Computed properties of SrAl6 (P4/mmm)

SrAl6 was derived from SrGa6 (P4/mmm; itself a constructed crystal) by replacing Ga by Al.

VASP relaxed the cell in r2SCAN, with PBE PAW potentials (Al, Sr_sv), a 450 eV cutoff, Gaussian smearing of 0.1 eV. That geometry also served for the hybrid HSE06 (VASP). A copy was also relaxed with the machine-learned potential MACE-MPA-0.

Computing times, on virtual CPUs of a shared Intel Xeon server
Method | k-points | One run
r2SCAN (VASP) | 8×8×5 | not given
r2SCAN (GPAW) | 8×8×5 | 2.2 min on 2 CPUs
rSCAN (VASP) | 8×8×5 | not given
r2SCAN-L (VASP) | 8×8×5 | not given
HSE06 (VASP) | 8×8×4 | not given
MACE-MPA-0 | n/a | under 1 s on 1 CPU
One run is the wall time to compute the 7-atom cell from scratch, at fixed geometry with those k-points, plus any analysis of its bands, orbitals and charges, which differs between methods. HSE06 (VASP) takes its exact exchange from every second k-point along each axis.

A machine-learned potential finds that this structure, once disturbed, distorts and gains at least 52 meV per atom. HSE06 tends to make a metal's bands too wide and its moments too large, so a GGA is often nearer to measurement. The density of states is a broadened average over interpolated bands, and can be 20% or more from the value at the Fermi level itself.

data_SrAl6
_symmetry_space_group_name_H-M 'P4/mmm'
_symmetry_Int_Tables_number 123
_cell_length_a 4.346
_cell_length_b 4.346
_cell_length_c 8.173
_cell_angle_alpha 90
_cell_angle_beta 90
_cell_angle_gamma 90
loop_
_atom_site_label
_atom_site_fract_x
_atom_site_fract_y
_atom_site_fract_z
Al1 0.5 0.5 0.16
Al2 0 0.5 0.3428
Sr1 0 0 0

At 0 K, MACE-MPA-0 finds it unstable, with imaginary vibration at the zone centre (down to 37i cm⁻¹).

Method | Formation energy (eV/atom) | Volume per atom (Å³) | Density of states within 0.4 eV of E_F (states/eV per atom)
r2SCAN | −0.062 | 22.05 | 0.28
HSE06 | n/a | n/a | 0.24
MACE-MPA-0 | −0.038 | 21.90 | n/a

It has no band gap in r2SCAN. It has none in HSE06 either.